Relaxed structures from a DFT study of Se on Ge's site at the intrinsic stacking fault on (111) in Ge (Fd-3m)

They can include metastable forms, forms that only their symmetry keeps from distorting, and reference structures, such as a clean host or a free molecule. Many lattices were held, and may come from another functional. Learned potentials proposed many of the starting structures, and made any amorphous part.

A periodic cell with the fault and a point defect at one site (191 Ge and 1 Se atoms), relaxed in r2SCAN:
192
Lattice="12.0491 -6.9566 0 0 13.9131 0 0 0 26.2725" pbc="T T T"
Ge 6.024 -3.477 2.439
Ge 10.035 -3.478 2.446
Ge 4.022 0.004 2.446
Ge 8.034 -0.001 2.443
Ge 2.016 3.478 2.447
Ge 6.029 3.479 2.441
Ge 10.046 3.472 2.446
Ge 0.003 6.952 2.44
Ge 4.018 6.955 2.443
Ge 8.031 6.961 2.445
Ge 2.007 10.427 2.446
Ge 0.003 0.001 2.612
Ge 8.029 -4.635 3.266
Ge 2.033 -1.173 3.284
Ge 6.029 -1.16 3.265
Ge 10.043 -1.158 3.265
Ge 0.001 2.346 3.285
Ge 4.023 2.321 3.266
Ge 8.034 2.318 3.265
Ge 2.012 5.798 3.266
Ge 6.026 5.796 3.265
Ge 10.022 5.785 3.284
Ge 0.002 9.269 3.267
Ge 4.02 9.274 3.264
Ge 8.033 -4.638 5.725
Ge 2.02 -1.166 5.736
Ge 6.027 -1.162 5.725
Ge 10.043 -1.159 5.724
Ge 0.002 2.33 5.737
Ge 4.019 2.318 5.725
Ge 8.034 2.319 5.724
Ge 2.009 5.797 5.725
Ge 6.027 5.795 5.724
Ge 10.034 5.791 5.736
Ge 0.002 9.273 5.726
Ge 4.019 9.274 5.724
Ge 10.044 -5.797 6.537
Ge 8.035 -2.318 6.54
Ge 2.01 1.159 6.538
Ge 6.028 1.158 6.54
Ge 10.042 1.158 6.541
Ge 4.019 4.638 6.54
Ge 2.012 8.115 6.541
Ge 6.026 8.114 6.54
Ge 0.003 11.594 6.538
Ge 4.027 -2.326 6.555
Ge 0.001 4.648 6.556
Ge 8.027 4.632 6.555
Ge 10.042 -5.799 8.995
Ge 8.034 -2.32 8.997
Ge 2.009 1.158 8.995
Ge 6.025 1.158 8.997
Ge 10.041 1.158 8.997
Ge 0 4.644 9.008
Ge 4.016 4.636 8.997
Ge 8.027 4.632 9.007
Ge 2.009 8.115 8.998
Ge 6.025 8.114 8.997
Ge 0.001 11.593 8.995
Ge 4.023 11.589 9.007
Ge 6.031 -3.482 9.825
Ge 10.042 -3.48 9.818
Ge 0.001 -0.001 9.817
Ge 4.018 -0.001 9.817
Ge 8.034 -0.001 9.819
Ge 2.01 3.478 9.817
Ge 6.02 3.474 9.826
Ge 10.042 3.477 9.818
Ge 0.001 6.962 9.826
Ge 4.017 6.955 9.819
Ge 8.034 6.956 9.817
Ge 2.009 10.433 9.819
Ge 6.031 -3.481 12.296
Ge 10.042 -3.48 12.292
Ge 0.003 -0.001 12.293
Ge 4.018 0.001 12.291
Ge 8.035 -0.001 12.294
Ge 2.011 3.477 12.291
Ge 6.022 3.476 12.297
Ge 10.044 3.478 12.291
Ge 0.002 6.961 12.296
Ge 4.018 6.957 12.294
Ge 8.036 6.957 12.291
Ge 2.009 10.434 12.292
Ge 10.043 -5.799 13.118
Ge 4.018 -2.32 13.11
Ge 8.036 -2.319 13.12
Ge 2.01 1.159 13.117
Ge 6.025 1.157 13.12
Ge 10.041 1.161 13.119
Ge 0.001 4.637 13.111
Ge 4.015 4.638 13.12
Ge 8.034 4.637 13.111
Ge 2.01 8.116 13.12
Ge 6.027 8.113 13.119
Ge 0.001 11.593 13.118
Ge 10.043 -5.797 15.593
Ge 4.017 -2.318 15.584
Ge 8.036 -2.318 15.593
Ge 2.011 1.16 15.593
Ge 6.027 1.159 15.593
Ge 10.042 1.16 15.593
Ge 0.003 4.636 15.584
Ge 4.018 4.638 15.593
Ge 8.037 4.639 15.585
Ge 2.011 8.116 15.593
Ge 6.027 8.115 15.593
Ge 0.002 11.594 15.593
Ge 6.024 -3.476 16.406
Ge 10.045 -3.477 16.412
Ge 0.003 0 16.413
Ge 4.019 -0.001 16.412
Ge 8.036 0 16.415
Ge 2.01 3.479 16.412
Ge 6.031 3.481 16.406
Ge 10.043 3.479 16.413
Ge 0.003 6.953 16.407
Ge 4.019 6.957 16.415
Ge 8.036 6.955 16.413
Ge 2.013 10.436 16.412
Ge 6.021 -3.476 18.86
Ge 10.041 -3.477 18.867
Ge 0.001 0 18.871
Ge 4.019 0 18.868
Ge 8.035 0 18.871
Ge 2.011 3.479 18.868
Ge 6.031 3.48 18.861
Ge 10.042 3.476 18.868
Ge 0.002 6.95 18.86
Ge 4.018 6.956 18.871
Ge 8.032 6.956 18.868
Ge 2.011 10.433 18.867
Ge 8.028 -4.634 19.674
Ge 2.011 -1.16 19.684
Ge 6.027 -1.16 19.686
Ge 10.044 -1.159 19.687
Ge 0.002 2.32 19.684
Ge 4.025 2.322 19.675
Ge 8.034 2.319 19.687
Ge 2.01 5.797 19.687
Ge 6.027 5.796 19.687
Ge 10.042 5.796 19.686
Ge 0.002 9.267 19.674
Ge 4.019 9.275 19.687
Ge 8.026 -4.632 22.133
Ge 2.018 -1.166 22.145
Ge 6.029 -1.16 22.146
Ge 10.041 -1.157 22.147
Ge 0.001 2.328 22.145
Ge 4.027 2.323 22.135
Ge 8.033 2.315 22.148
Ge 2.012 5.798 22.147
Ge 6.023 5.796 22.147
Ge 10.034 5.792 22.147
Ge 0.003 9.264 22.133
Ge 4.02 9.272 22.147
Ge 10.035 -5.793 22.938
Ge 2.017 1.163 22.936
Ge 0.002 11.584 22.937
Ge 4.025 -2.323 22.966
Ge 8.037 -2.32 22.969
Ge 6.025 1.158 22.97
Ge 10.044 1.162 22.97
Ge 0.002 4.645 22.967
Ge 4.017 4.636 22.971
Ge 8.028 4.633 22.967
Ge 2.011 8.117 22.97
Ge 6.029 8.115 22.97
Ge 9.912 -5.719 25.371
Ge 4.024 -2.323 25.425
Ge 8.028 -2.312 25.427
Ge 2.143 1.235 25.369
Ge 6.036 1.161 25.429
Ge 10.041 1.151 25.43
Ge 0.003 4.644 25.426
Ge 4.025 4.644 25.429
Ge 8.03 4.634 25.425
Ge 2.014 8.106 25.428
Ge 6.019 8.117 25.429
Ge 0.005 11.439 25.37
Ge 6.033 -3.481 26.252
Ge 10.037 -3.451 26.258
Se 0.006 0.003 26.251
Ge 4.044 -0.009 26.259
Ge 8.034 -0.002 26.256
Ge 2.016 3.504 26.259
Ge 6.022 3.475 26.254
Ge 10.024 3.461 26.258
Ge 8.011 6.948 26.258
Ge 0.004 6.962 26.253
Ge 4.018 6.955 26.256
Ge 2.031 10.414 26.258
